Relaxed structures from a DFT study of the midpoint of the slip by 1/6[11-2] on (111) in a random fcc Cu0.25Au0.75 alloy

They can include metastable forms and reference structures, such as a clean host or a free molecule. Learned potentials proposed many of the starting structures, and made any amorphous part.

The alloy (54 Au and 18 Cu atoms), relaxed in r2SCAN with the slip held at 50% of its length:
72
Lattice="8.5184 -4.9181 0 0 9.8362 0 -0.7099 0.4098 13.9778" pbc="T T T"
Cu 2.141 -1.22 1.163
Au 3.505 1.113 1.215
Au 0.693 1.178 1.233
Au 7.766 3.757 1.207
Au 7.966 -1.207 1.331
Cu 2.126 3.721 1.345
Au 4.824 3.693 1.302
Au 0.794 6.298 1.322
Au 5.09 -1.316 1.371
Au 6.441 1.269 1.355
Cu 6.371 6.128 1.38
Au 3.558 6.229 1.429
Au 2.073 2.073 3.547
Au 0.753 9.244 3.513
Au 7.713 -2.868 3.615
Au 3.563 -0.625 3.636
Cu 7.806 2.067 3.637
Au 6.373 4.513 3.58
Cu 4.977 6.953 3.649
Au 6.391 -0.357 3.707
Au 4.93 2.01 3.653
Au 3.479 4.606 3.665
Au 0.722 4.691 3.678
Cu 2.177 6.952 3.653
Au 7.842 -4.516 5.944
Au 2.224 0.346 5.883
Au 6.382 2.81 5.917
Au 4.908 5.436 5.885
Au 0.871 7.641 5.853
Cu 3.545 7.77 5.914
Au 6.205 -1.924 6
Cu 4.97 0.418 5.954
Au 7.808 0.462 6.049
Au 0.702 2.927 5.981
Au 3.509 2.906 5.96
Cu 2.137 5.319 5.982
Au 3.701 1.131 8.179
Cu 6.371 1.216 8.215
Au 7.846 3.582 8.217
Cu 0.758 6.137 8.221
Au 3.502 6.175 8.174
Au 2.176 8.555 8.237
Au 6.395 -3.589 8.27
Cu 4.961 -1.222 8.257
Au 0.798 1.221 8.327
Au 4.974 3.723 8.257
Au 7.818 -1.072 8.354
Au 2.122 3.745 8.456
Au 7.835 1.904 10.428
Au 6.292 -0.424 10.53
Au 4.917 2.099 10.5
Au 7.879 -2.817 10.625
Au 3.446 -0.341 10.605
Cu 2.118 2.08 10.596
Cu 0.768 4.451 10.641
Cu 3.517 4.499 10.618
Au 6.379 4.557 10.58
Au 2.066 6.806 10.566
Au 4.876 6.964 10.6
Au 0.692 9.411 10.75
Au 3.54 2.835 12.784
Au 6.525 2.866 12.819
Au -0.633 5.326 12.841
Cu -0.65 0.389 12.884
Cu 2.016 0.404 12.902
Au 4.942 0.407 12.924
Au 0.784 2.807 12.886
Cu 0.678 7.846 12.925
Au 6.389 -2.129 13.024
Au 2.144 5.309 12.963
Au 5.028 5.318 12.964
Au 3.322 7.894 12.952

The alloy (54 Au and 18 Cu atoms), relaxed in r2SCAN with the slip held at 50% of its length:
72
Lattice="8.5184 -4.9181 0 0 9.8362 0 0 -0.8197 13.9807" pbc="T T T"
Au 1.407 0.812 1.119
Au 0.073 8.268 1.089
Cu 7.093 -4.093 1.186
Au 5.661 -1.693 1.221
Cu 2.82 -1.595 1.189
Au 4.191 0.806 1.189
Au 0.061 3.263 1.209
Cu 2.836 3.286 1.183
Au 5.685 3.309 1.169
Au 7.157 0.839 1.321
Au 4.283 5.727 1.446
Au 1.491 5.794 1.439
Au 8.396 -4.08 3.519
Au 4.206 3.411 3.521
Au 1.451 8.005 3.516
Au 4.273 -1.848 3.636
Au 7.093 -1.588 3.63
Au 2.754 0.805 3.593
Au 7.111 3.254 3.574
Au 1.451 3.484 3.601
Au 5.63 0.79 3.662
Cu 8.486 0.824 3.713
Cu 5.708 5.737 3.654
Cu 2.915 5.713 3.756
Au 5.592 4.191 5.84
Au 6.925 -3.167 5.947
Au 2.954 -0.892 5.91
Cu 5.697 -0.819 5.949
Au 7.077 1.583 5.944
Au 1.399 1.701 5.944
Au 4.203 1.699 5.941
Cu 2.846 4.088 5.915
Au 1.579 6.42 5.908
Cu 4.266 6.549 5.93
Au 0.045 9.009 5.912
Au 0.001 4.148 5.995
Au 4.189 4.935 8.137
Cu 5.681 -2.453 8.212
Au 4.436 -0.093 8.185
Cu 7.104 -0.003 8.203
Cu 1.447 4.902 8.222
Au 7.101 5.005 8.213
Au 0.041 7.29 8.231
Au 1.519 -0.014 8.307
Au 5.668 2.494 8.257
Au 0.002 2.613 8.301
Au 2.897 7.333 8.269
Au 2.819 2.511 8.437
Au 0.029 5.609 10.439
Au 7.011 -1.641 10.484
Au 5.622 0.881 10.522
Au 5.582 5.743 10.524
Au 4.16 -1.573 10.62
Cu 2.847 0.838 10.577
Au 0.071 0.854 10.553
Cu 1.458 3.226 10.613
Cu 4.207 3.253 10.613
Au 7.091 3.33 10.56
Au 2.781 5.57 10.556
Au 1.409 8.181 10.809
Au 1.486 1.561 12.8
Au 4.222 1.625 12.818
Au 7.221 1.67 12.818
Au 0.061 4.112 12.842
Au 7.134 -3.353 12.906
Cu 2.787 -0.854 12.941
Au 5.68 -0.819 12.895
Au 5.685 4.127 12.889
Cu 8.515 4.114 12.891
Cu 1.431 6.539 12.938
Au 2.827 4.093 12.958
Au 4.071 6.621 12.968

The alloy (54 Au and 18 Cu atoms), relaxed in r2SCAN with the slip held at 50% of its length:
72
Lattice="8.5184 -4.9181 0 0 9.8362 0 0.7099 0.4098 13.9864" pbc="T T T"
Au 1.425 0.795 1.132
Au 8.545 3.351 1.076
Au 4.209 0.75 1.223
Au 0.099 3.291 1.173
Cu 2.856 3.284 1.21
Au 5.584 3.278 1.225
Cu 7.134 5.743 1.173
Au 1.476 5.868 1.226
Cu 2.824 8.215 1.197
Au 5.738 -1.723 1.26
Au 7.126 0.858 1.273
Au 4.259 5.768 1.304
Au 7.1 4.156 3.407
Au 8.442 -3.251 3.501
Au 4.221 -1.077 3.545
Cu 8.513 1.613 3.499
Au 2.821 1.66 3.496
Au 1.444 4.194 3.488
Cu 2.795 6.513 3.501
Cu 5.699 6.565 3.459
Au 1.408 8.825 3.463
Au 7.068 -0.774 3.635
Au 5.72 1.646 3.677
Au 4.242 4.272 3.657
Au 7.737 2.795 5.805
Au 6.236 5.437 5.758
Au 2.367 7.655 5.841
Cu 5.035 -2.001 5.933
Au 0.726 0.37 5.879
Au 3.696 0.369 5.877
Au 0.715 5.403 5.918
Au 7.674 -1.96 6.022
Cu 6.433 0.401 6.009
Au 2.092 2.907 5.954
Au 4.891 2.926 6.016
Cu 3.502 5.291 6.006
Au 4.935 6.169 8.125
Au 0.741 8.491 8.148
Au 7.824 -3.637 8.223
Au 3.594 -1.274 8.237
Cu 6.376 -1.226 8.237
Au 5.124 1.136 8.219
Cu 7.801 1.24 8.156
Au 6.409 3.711 8.244
Cu 2.163 6.148 8.177
Au 2.217 1.211 8.302
Au 0.71 3.881 8.29
Au 3.528 3.753 8.469
Au 0.732 6.855 10.394
Au 6.298 -2.879 10.534
Au 7.717 -0.403 10.479
Au 0.78 2.097 10.548
Au 6.323 2.112 10.535
Au 3.487 6.802 10.513
Au 4.869 -0.367 10.615
Cu 3.557 2.058 10.586
Cu 2.151 4.461 10.607
Cu 4.94 4.479 10.616
Au 7.814 4.551 10.561
Au 2.118 -0.414 10.782
Au 2.196 2.783 12.807
Au 4.934 2.836 12.849
Au 7.915 2.898 12.814
Au 0.765 5.354 12.8
Au 7.84 -2.118 12.905
Cu 0.724 0.435 12.888
Cu 3.491 0.379 12.94
Au 6.372 0.395 12.903
Au 3.553 5.297 12.873
Au 6.423 5.339 12.914
Cu 2.131 7.814 12.908
Au 4.777 -1.975 12.96

The alloy (54 Au and 18 Cu atoms), relaxed in r2SCAN with the slip held at 50% of its length:
72
Lattice="8.5184 -4.9181 0 0 9.8362 0 -0.7099 0.4098 13.9936" pbc="T T T"
Au 1.401 0.78 1.11
Au 0.014 8.254 1.118
Au 5.748 -1.727 1.244
Cu 2.815 -1.619 1.178
Au 4.196 0.757 1.166
Au 7.147 0.848 1.232
Au 0.12 3.284 1.174
Cu 2.853 3.301 1.18
Au 5.616 3.302 1.191
Cu 7.104 5.717 1.195
Au 1.486 5.863 1.235
Au 4.259 5.799 1.283
Au 2.789 1.657 3.442
Au 4.267 -1.007 3.503
Au -0.108 1.632 3.473
Au 7.081 4.115 3.493
Au 1.437 4.234 3.523
Au 4.205 4.192 3.528
Cu 2.87 6.548 3.517
Cu 5.659 6.539 3.526
Cu 0.011 6.572 3.53
Au 1.443 8.857 3.46
Au 7.097 -0.772 3.563
Au 5.687 1.61 3.555
Cu 4.267 -2.448 5.73
Au 6.906 -2.326 5.831
Au 2.976 -0.1 5.813
Au 4.245 2.468 5.833
Cu 2.822 4.865 5.787
Au 5.54 5.049 5.818
Au 1.596 7.231 5.783
Au 0.002 0.018 5.86
Cu 5.681 0.049 5.943
Au 7.1 2.407 5.864
Au 1.419 2.498 5.859
Au 0.03 4.966 5.88
Au 3.54 6.178 7.978
Cu 5.002 -1.265 8.075
Au 6.423 -3.615 8.228
Au 3.727 1.094 8.213
Cu 6.392 1.235 8.191
Au 7.834 3.607 8.25
Au 4.954 3.705 8.247
Cu 0.72 6.155 8.207
Au 2.144 8.546 8.249
Au 7.766 -1.037 8.267
Au 0.82 1.229 8.318
Au 2.101 3.77 8.379
Au 7.84 1.913 10.438
Au 6.276 -0.422 10.474
Au 4.921 2.11 10.52
Au 2.082 6.783 10.479
Au 4.855 6.962 10.494
Au 7.877 -2.809 10.554
Au 3.437 -0.354 10.61
Cu 2.156 2.096 10.554
Cu 0.756 4.446 10.578
Cu 3.512 4.472 10.577
Au 6.379 4.569 10.576
Au 0.694 9.423 10.795
Au 7.867 0.413 12.801
Au 0.786 2.778 12.8
Au 3.522 2.848 12.828
Au 6.503 2.906 12.822
Cu 7.814 -4.496 12.9
Au 6.425 -2.131 12.912
Cu 2.068 0.381 12.932
Au 4.958 0.393 12.887
Au 2.128 5.306 12.855
Au 4.989 5.353 12.896
Cu 0.706 7.821 12.931
Au 3.354 7.865 12.941

The alloy (54 Au and 18 Cu atoms), relaxed in r2SCAN with the slip held at 50% of its length:
72
Lattice="8.5184 -4.9181 0 0 9.8362 0 0 -0.8197 13.9726" pbc="T T T"
Au 1.4 0.782 1.099
Au 0.01 8.252 1.091
Cu 7.112 -4.113 1.207
Au 5.743 -1.726 1.247
Cu 2.823 -1.618 1.169
Au 4.191 0.747 1.167
Au 7.144 0.841 1.231
Au 0.13 3.299 1.186
Cu 2.857 3.308 1.175
Au 5.601 3.281 1.193
Au 1.485 5.867 1.231
Au 4.261 5.802 1.279
Au 1.45 -0.975 3.422
Au 2.779 1.683 3.43
Cu 5.675 -3.304 3.515
Au 8.414 -3.288 3.483
Au 4.275 -1.028 3.527
Cu 8.512 1.656 3.521
Au 7.094 4.101 3.457
Au 4.2 4.197 3.528
Au 1.435 4.265 3.545
Cu 2.883 6.545 3.515
Au 7.099 -0.784 3.567
Au 5.66 1.602 3.559
Au 1.572 7.238 5.731
Cu 4.251 -2.488 5.767
Au 2.933 -0.051 5.758
Cu 5.671 -0.005 5.835
Au 7.085 2.419 5.838
Au 1.409 2.524 5.846
Cu 2.857 4.917 5.824
Au 5.642 5.007 5.765
Au 6.918 -2.349 5.869
Au 0.036 -0.022 5.855
Au 8.504 0.051 5.892
Au 4.223 2.518 5.857
Cu 7.038 0.793 8.026
Cu 1.515 5.734 8.005
Au 4.242 5.812 8.006
Au 2.863 -1.676 8.118
Cu 5.685 -1.601 8.106
Au 4.371 0.716 8.07
Au 7.11 -4.002 8.174
Au 1.503 0.834 8.194
Au 5.675 3.267 8.247
Au 0.014 3.456 8.24
Au 0.043 8.001 8.181
Au 2.844 3.349 8.331
Au 8.511 0.742 10.25
Au 5.651 0.915 10.44
Au 2.745 5.575 10.432
Au 7.009 -1.696 10.492
Au 4.187 -1.538 10.529
Cu 2.862 0.895 10.517
Au 0.077 0.843 10.553
Cu 1.445 3.184 10.585
Cu 4.204 3.229 10.621
Au 7.116 3.342 10.592
Au 5.542 5.688 10.554
Au 1.436 8.175 10.745
Au 0.061 4.131 12.742
Au 1.5 1.567 12.791
Au 4.238 1.602 12.788
Au 7.206 1.643 12.789
Au 2.839 4.089 12.837
Au 7.148 -3.364 12.918
Cu 2.778 -0.833 12.885
Au 5.656 -0.849 12.86
Au 5.71 4.11 12.916
Cu 1.403 6.59 12.892
Au 4.041 6.651 12.901
Cu 0.023 9.019 12.871

The alloy (54 Au and 18 Cu atoms), relaxed in r2SCAN with the slip held at 50% of its length:
72
Lattice="8.5184 -4.9181 0 0 9.8362 0 0.7099 0.4098 13.9823" pbc="T T T"
Au 1.402 0.818 1.029
Au 4.18 0.718 1.138
Au 0.155 3.308 1.133
Au 8.524 3.344 1.091
Au 7.149 0.837 1.182
Cu 2.855 3.29 1.174
Au 5.603 3.268 1.173
Cu 7.101 5.728 1.19
Au 1.486 5.867 1.245
Cu 2.795 8.22 1.168
Au 5.755 -1.716 1.261
Au 4.271 5.798 1.294
Au 8.416 -3.268 3.433
Au 2.774 1.654 3.407
Au 7.078 4.121 3.433
Au 1.45 8.862 3.416
Au 4.277 -1.029 3.534
Au 5.662 1.597 3.512
Cu 8.519 1.658 3.498
Au 4.191 4.181 3.522
Au 1.435 4.253 3.54
Cu 2.889 6.541 3.526
Cu 5.672 6.538 3.518
Au 7.111 -0.766 3.556
Au 1.587 7.23 5.733
Au 2.928 -0.065 5.772
Cu 5.687 0.01 5.824
Au 7.101 2.41 5.774
Au 1.413 2.509 5.825
Au 4.231 2.478 5.814
Cu 2.852 4.908 5.842
Au 8.532 4.932 5.794
Au 5.605 5.025 5.758
Cu 4.253 7.358 5.799
Au 6.911 -2.339 5.85
Au 8.521 0.054 5.896
Cu 5.678 -1.633 8.117
Au 4.421 0.712 8.062
Cu 7.083 0.807 8.06
Au 8.563 3.199 8.066
Au 5.687 3.301 8.12
Cu 1.467 5.73 8.082
Au 4.208 5.767 8.059
Au 2.889 8.15 8.132
Au 8.514 -1.497 8.191
Au 1.493 0.802 8.192
Au 7.105 5.851 8.153
Au 2.833 3.332 8.257
Au 8.49 1.514 10.253
Au 7.022 -0.847 10.391
Cu 2.903 1.618 10.366
Au 5.587 1.704 10.411
Cu 1.443 4.103 10.378
Au 7.068 4.147 10.422
Au 8.695 -3.211 10.541
Au 4.188 -0.77 10.524
Cu 4.149 4.049 10.487
Au 2.753 6.419 10.468
Au 5.574 6.536 10.476
Au 1.431 9.01 10.702
Au 2.148 2.756 12.572
Au 7.964 2.9 12.742
Au 0.785 5.33 12.712
Cu 3.408 0.349 12.826
Au 6.353 0.41 12.818
Au 4.912 2.851 12.834
Au 7.822 -2.083 12.916
Cu 0.714 0.435 12.896
Au 3.58 5.302 12.884
Au 6.471 5.346 12.91
Cu 2.163 7.803 12.946
Au 4.802 -1.963 12.961

The alloy (54 Au and 18 Cu atoms), relaxed in r2SCAN with the slip held at 50% of its length:
72
Lattice="8.5204 -4.9193 0 0 9.8385 0 -0.71 0.4099 13.994" pbc="T T T"
Au 3.574 6.218 1.051
Au 2.185 3.696 1.237
Au 5.027 3.806 1.238
Au 7.706 -1.357 1.343
Au 4.708 -1.092 1.259
Au 6.319 1.232 1.283
Au 7.838 3.685 1.343
Cu 6.366 6.155 1.309
Au 0.74 1.179 1.366
Cu 3.52 1.309 1.384
Au 0.745 6.161 1.406
Cu 2.081 8.581 1.419
Au 4.916 -2.798 3.493
Cu 7.833 -2.875 3.611
Cu 3.567 -0.428 3.628
Au 2.146 1.979 3.622
Au 4.945 2.032 3.605
Au 3.5 4.6 3.63
Au 6.444 4.646 3.585
Cu 2.169 6.946 3.602
Au 6.388 -0.424 3.659
Au 0.713 4.5 3.692
Au 0.902 9.29 3.674
Au 7.905 2.026 3.761
Au 7.859 -4.516 5.909
Au 6.372 -2.059 5.913
Au 0.699 2.922 5.93
Cu 2.071 5.348 5.893
Cu 0.723 7.749 5.949
Au 3.378 7.703 5.87
Au 2.17 0.325 6.044
Au 4.961 0.347 6.002
Cu 7.844 0.423 5.955
Au 6.476 2.838 5.964
Au 3.539 2.858 5.989
Au 4.902 5.337 5.954
Au 0.774 6.209 8.097
Cu 2.166 -1.241 8.235
Cu 4.943 -1.207 8.208
Au 7.804 -1.192 8.205
Au 6.36 -3.613 8.31
Au 0.82 1.179 8.311
Cu 3.589 1.181 8.254
Au 6.393 1.205 8.27
Au 2.184 3.738 8.29
Au 4.956 3.699 8.307
Au 7.889 3.666 8.318
Au 3.58 6.294 8.337
Au 3.578 -0.505 10.386
Au 6.382 -0.471 10.54
Au 7.807 -2.881 10.597
Au 2.21 2.03 10.591
Cu 7.834 2.033 10.585
Au 4.995 2.052 10.55
Au 0.75 4.582 10.583
Cu 3.54 4.558 10.631
Cu 4.932 6.954 10.636
Au 0.726 9.313 10.642
Au 6.234 4.594 10.665
Au 2.227 6.903 10.669
Cu 3.559 -2.038 12.79
Au 4.925 0.359 12.835
Cu 2.166 5.314 12.831
Cu 4.771 5.427 12.85
Au 6.172 -2.182 12.938
Au 7.841 0.413 12.915
Au 0.689 2.886 12.904
Au 6.424 2.862 12.864
Au 3.538 3.01 12.895
Au 7.749 5.331 12.941
Au 0.854 7.731 13
Au 2.146 0.402 13.148

The alloy (54 Au and 18 Cu atoms), relaxed in r2SCAN with the slip held at 50% of its length:
72
Lattice="8.5204 -4.9193 0 0 9.8385 0 0 -0.8199 13.9892" pbc="T T T"
Au 4.273 5.82 1.013
Cu 7.073 -4.101 1.241
Au 8.396 -1.728 1.206
Cu 2.829 -1.591 1.24
Au 7.072 0.832 1.214
Cu 4.217 0.853 1.192
Au 2.872 3.248 1.189
Au 5.716 3.37 1.158
Au 5.451 -1.535 1.343
Au 1.358 0.796 1.305
Au 1.503 5.732 1.317
Au 0.048 8.2 1.255
Au 5.63 5.838 3.475
Cu 8.51 -4.07 3.61
Au 2.86 0.729 3.566
Au 5.636 0.778 3.561
Au 1.444 3.312 3.633
Au 4.232 3.352 3.637
Au 7.137 3.404 3.609
Cu 2.88 5.703 3.638
Au 1.623 8.054 3.599
Cu 4.271 -1.674 3.705
Au 7.129 -1.662 3.672
Au 0.076 5.73 3.717
Au 7.078 -3.292 5.929
Au 7.183 1.598 5.95
Au 1.404 1.713 5.886
Cu 0.046 4.123 5.934
Cu 2.778 4.123 5.872
Cu 1.431 6.524 5.916
Au 4.096 6.471 5.888
Au 0.057 9.017 5.888
Au 2.867 -0.908 6.016
Au 5.672 -0.883 6.011
Au 4.248 1.609 5.965
Au 5.612 4.101 5.966
Au 1.491 4.989 8.075
Cu 5.646 -2.435 8.228
Cu 4.29 -0.059 8.246
Au 0.004 2.498 8.201
Au 2.89 2.514 8.25
Cu 2.88 7.379 8.234
Au 1.524 -0.045 8.284
Au 7.112 -0.033 8.265
Au 5.66 2.451 8.296
Au 7.071 4.999 8.309
Au 4.289 5.062 8.343
Au 0.08 7.356 8.286
Au 4.275 -1.729 10.408
Au 7.074 -1.708 10.546
Au 5.705 0.797 10.539
Cu 0.03 5.708 10.543
Au 8.516 -4.105 10.607
Au 2.91 0.82 10.551
Cu 4.26 3.334 10.589
Au 1.477 3.357 10.564
Au 6.961 3.359 10.63
Cu 5.646 5.731 10.625
Au 1.405 8.084 10.617
Au 2.955 5.675 10.68
Au 7.161 1.628 12.813
Au 4.291 1.784 12.827
Cu 5.535 4.153 12.782
Au 6.847 -3.393 12.931
Au 5.605 -0.854 12.907
Au 1.429 1.669 12.89
Au 0.037 4.102 12.857
Cu 2.894 4.1 12.866
Cu 4.225 6.567 12.865
Au 2.858 -0.864 12.997
Au 8.403 4.135 12.974
Au 1.549 6.486 12.957

The alloy (54 Au and 18 Cu atoms), relaxed in r2SCAN with the slip held at 50% of its length:
72
Lattice="8.5204 -4.9193 0 0 9.8385 0 0.71 0.4099 13.9863" pbc="T T T"
Au 4.276 5.808 1.003
Au 8.412 -1.74 1.229
Au 5.425 -1.516 1.184
Au 7.037 0.84 1.181
Cu 4.208 0.861 1.224
Au 2.891 3.266 1.21
Au 8.571 3.267 1.238
Au 5.722 3.401 1.162
Cu 7.066 5.765 1.225
Au 1.399 0.778 1.305
Au 1.505 5.742 1.278
Cu 2.815 8.181 1.257
Au 5.621 6.604 3.411
Cu 8.493 -3.237 3.477
Cu 4.287 -0.815 3.497
Au 7.04 -0.833 3.514
Au 2.837 1.575 3.532
Au 5.641 1.644 3.489
Au 7.233 4.238 3.494
Au 8.605 1.603 3.621
Au 1.394 4.082 3.59
Au 4.225 4.196 3.637
Cu 2.89 6.514 3.644
Au 1.682 8.843 3.586
Au 0.693 0.441 5.784
Au 4.783 -2.13 5.863
Au 7.826 -2.02 5.874
Au 3.521 0.289 5.936
Au 7.917 2.839 5.944
Au 6.292 5.335 5.886
Cu 0.806 5.368 5.948
Cu 3.484 5.355 5.934
Cu 2.123 7.676 5.915
Au 6.378 0.35 5.999
Au 4.988 2.811 5.985
Au 2.181 2.96 5.955
Au 2.187 6.217 8.136
Cu 3.586 -1.233 8.19
Cu 6.353 -1.218 8.19
Cu 4.987 1.155 8.223
Au 7.808 1.203 8.247
Au 0.708 3.729 8.207
Au 7.79 -3.604 8.258
Au 2.245 1.167 8.266
Au 3.616 3.731 8.297
Au 6.387 3.715 8.274
Au 5 6.287 8.306
Au 0.791 8.605 8.256
Au 4.982 -0.507 10.369
Au 7.78 -0.468 10.519
Au 6.401 2.054 10.506
Cu 0.731 6.941 10.527
Cu 6.364 -2.874 10.593
Au 2.117 -0.533 10.601
Au 0.706 2.044 10.591
Au 3.61 2.026 10.571
Au 2.185 4.578 10.591
Cu 4.983 4.566 10.588
Au 7.681 4.603 10.614
Au 3.677 6.893 10.664
Cu 4.943 -2.06 12.827
Au 6.307 0.407 12.836
Au 7.861 2.87 12.795
Au 4.995 3.027 12.828
Cu 6.26 5.393 12.774
Au 7.583 -2.153 12.899
Au 2.138 2.89 12.908
Au 0.722 5.322 12.86
Cu 3.598 5.327 12.868
Au 2.248 7.706 12.927
Au 9.125 -4.477 12.974
Au 3.574 0.343 13.007

The alloy (54 Au and 18 Cu atoms), relaxed in r2SCAN with the slip held at 50% of its length:
72
Lattice="8.5204 -4.9193 0 0 9.8385 0 -0.71 0.4099 13.9854" pbc="T T T"
Au 4.257 5.812 0.976
Au 5.721 3.398 1.136
Cu 7.056 -4.069 1.197
Au 8.406 -1.753 1.223
Au 5.436 -1.517 1.169
Au 7.053 0.839 1.18
Au 2.88 3.257 1.191
Au 1.48 5.726 1.237
Au 0.067 8.2 1.232
Au 1.418 0.79 1.323
Cu 4.213 0.857 1.25
Cu 2.82 8.194 1.264
Au 5.626 -3.235 3.366
Cu 4.292 -0.816 3.49
Au 7.091 -0.814 3.515
Cu 0.003 1.643 3.498
Au 5.635 1.639 3.489
Au 7.162 4.223 3.457
Cu 2.865 6.518 3.457
Au 1.668 -0.961 3.6
Au 2.852 1.548 3.583
Au 1.421 4.101 3.572
Au 4.204 4.167 3.562
Au 0.088 6.562 3.603
Au 7.085 -2.501 5.727
Au 4.11 7.327 5.677
Au 5.676 -0.068 5.849
Au 1.361 2.538 5.833
Cu 0.063 4.942 5.774
Cu 2.759 4.988 5.808
Cu 1.47 7.326 5.797
Au 0.051 9.799 5.786
Au 7.211 2.394 5.87
Au 5.626 4.913 5.855
Au 4.209 2.453 5.958
Au 2.851 -0.078 6.163
Au 0.757 6.197 8.043
Au 7.857 -1.204 8.07
Cu 4.857 -1.169 8.168
Au 0.91 1.11 8.225
Au 2.226 3.737 8.189
Au 3.57 6.297 8.211
Au 6.366 -3.561 8.263
Cu 3.631 1.225 8.327
Au 6.347 1.192 8.254
Au 4.976 3.737 8.305
Au 7.846 3.665 8.326
Cu 2.118 8.53 8.337
Au 3.563 -0.504 10.431
Au 7.838 -2.87 10.543
Au 6.361 -0.508 10.467
Cu 7.84 2.004 10.534
Au 2.201 2.063 10.536
Au 5.009 2.056 10.544
Au 0.75 4.566 10.52
Cu 3.543 4.558 10.57
Au 6.252 4.633 10.637
Au 2.241 6.876 10.621
Cu 4.919 6.959 10.555
Au 0.698 9.328 10.622
Au 4.902 0.41 12.844
Au 7.819 0.392 12.818
Au 6.459 2.88 12.806
Au 3.57 3.022 12.821
Cu 2.16 5.315 12.827
Cu 4.818 5.398 12.76
Cu 3.518 7.77 12.8
Au 6.159 -2.158 12.861
Au 0.712 2.89 12.886
Au 0.837 7.704 12.913
Au 2.162 0.351 13.017
Au 7.719 5.378 12.975

The alloy (54 Au and 18 Cu atoms), relaxed in r2SCAN with the slip held at 50% of its length:
72
Lattice="8.5204 -4.9193 0 0 9.8385 0 0 -0.8199 13.9818" pbc="T T T"
Au 4.284 5.826 0.993
Au 5.726 3.391 1.101
Cu 7.057 -4.065 1.2
Cu 2.822 -1.648 1.218
Au 5.437 -1.498 1.189
Au 7.043 0.827 1.169
Cu 4.201 0.852 1.204
Au 2.893 3.266 1.181
Au 1.496 5.734 1.227
Au 0.051 8.175 1.207
Au 8.404 -1.745 1.253
Au 1.393 0.782 1.287
Au 5.644 -3.207 3.412
Au 7.147 4.221 3.429
Cu 8.514 -3.266 3.507
Au 1.627 -0.986 3.527
Cu 4.273 -0.834 3.509
Au 2.846 1.559 3.507
Au 5.629 1.617 3.452
Au 4.228 4.192 3.537
Cu 2.884 6.528 3.464
Au 7.106 -0.821 3.568
Au 1.441 4.116 3.568
Au 0.09 6.535 3.604
Au 4.085 -2.551 5.744
Au 0.036 0.004 5.734
Au 7.084 -2.462 5.832
Au 7.167 2.418 5.808
Au 1.411 2.53 5.8
Cu 0.062 4.943 5.834
Cu 2.788 4.933 5.803
Cu 1.431 7.306 5.808
Au 2.867 -0.086 5.897
Au 5.663 -0.053 5.878
Au 4.246 2.454 5.88
Au 5.632 4.918 5.872
Au 1.5 5.813 8.029
Cu 2.854 -1.599 8.084
Cu 5.643 -1.572 8.069
Cu 4.271 0.721 8.121
Au 1.49 0.79 8.15
Au 7.159 0.759 8.138
Au 0.038 3.312 8.11
Au 0.074 8.208 8.098
Au 7.051 -4.032 8.248
Au 5.662 3.209 8.231
Au 2.913 3.305 8.217
Au 4.283 5.922 8.218
Au 4.256 -1.726 10.351
Au 7.055 -1.639 10.434
Au 5.677 0.888 10.415
Au 2.896 0.804 10.498
Cu 0.032 5.68 10.508
Au 1.401 8.041 10.509
Au 8.519 -4.084 10.596
Au 1.469 3.318 10.594
Cu 4.281 3.302 10.593
Au 7.003 3.404 10.6
Cu 5.646 5.725 10.617
Au 2.98 5.61 10.654
Au 5.601 -0.824 12.792
Au 7.149 1.628 12.752
Au 4.283 1.77 12.793
Au 0 4.081 12.841
Cu 5.547 4.17 12.758
Cu 4.234 6.568 12.812
Au 6.879 -3.368 12.887
Au 1.43 1.655 12.909
Cu 2.898 4.096 12.86
Au 1.53 6.488 12.884
Au 2.861 -0.879 12.966
Au 8.421 4.129 12.956

The alloy (54 Au and 18 Cu atoms), relaxed in r2SCAN with the slip held at 50% of its length:
72
Lattice="8.5204 -4.9193 0 0 9.8385 0 0.71 0.4099 13.9932" pbc="T T T"
Au 4.281 5.836 0.979
Au 2.886 3.254 1.12
Au 5.718 3.364 1.061
Au 8.414 -1.744 1.221
Au 5.427 -1.489 1.196
Au 7.075 0.832 1.15
Cu 4.203 0.86 1.197
Au 8.559 3.268 1.204
Au 1.498 5.724 1.236
Cu 7.058 5.754 1.197
Cu 2.815 8.205 1.241
Au 1.392 0.789 1.266
Au 5.641 1.615 3.429
Au 7.151 4.218 3.427
Au 5.638 6.632 3.401
Cu 8.515 -3.271 3.492
Cu 4.268 -0.832 3.518
Au 7.108 -0.821 3.545
Au 2.849 1.558 3.484
Au 1.435 4.097 3.55
Au 4.221 4.189 3.479
Cu 2.885 6.54 3.465
Au 1.617 8.872 3.537
Au 8.619 1.616 3.595
Cu 2.794 4.935 5.747
Au 7.081 -2.456 5.801
Cu 8.569 0.015 5.811
Au 4.256 2.443 5.821
Au 7.187 2.415 5.805
Au 1.409 2.509 5.789
Au 5.62 4.928 5.813
Au 8.561 4.916 5.763
Cu 1.433 7.332 5.793
Au 4.083 7.299 5.755
Au 2.863 -0.082 5.928
Au 5.656 -0.06 5.869
Au 1.496 5.806 7.944
Cu 5.624 -1.597 8.106
Au 8.516 -1.608 8.075
Cu 4.295 0.758 8.139
Au 7.105 0.777 8.121
Au 2.904 3.311 8.122
Au 5.676 3.275 8.14
Au 8.602 3.26 8.147
Cu 2.885 8.203 8.138
Au 1.523 0.769 8.203
Au 7.064 5.835 8.183
Au 4.289 5.886 8.206
Au 4.274 -0.897 10.335
Au 7.075 -0.896 10.431
Au 5.758 1.646 10.409
Cu 8.544 1.569 10.357
Au 1.457 4.158 10.392
Cu 4.238 4.151 10.409
Au 8.538 -3.291 10.514
Au 2.956 1.642 10.468
Au 6.923 4.23 10.509
Cu 5.652 6.577 10.542
Au 1.371 8.868 10.521
Au 2.949 6.486 10.555
Cu 4.925 -2.093 12.738
Au 7.863 2.845 12.682
Au 4.956 3.034 12.71
Au 6.325 0.417 12.844
Au 2.102 2.899 12.835
Au 0.727 5.328 12.793
Cu 3.625 5.348 12.84
Cu 6.271 5.381 12.799
Au 9.13 -4.495 12.948
Au 7.561 -2.163 12.937
Au 2.284 7.733 12.95
Au 3.585 0.36 12.971
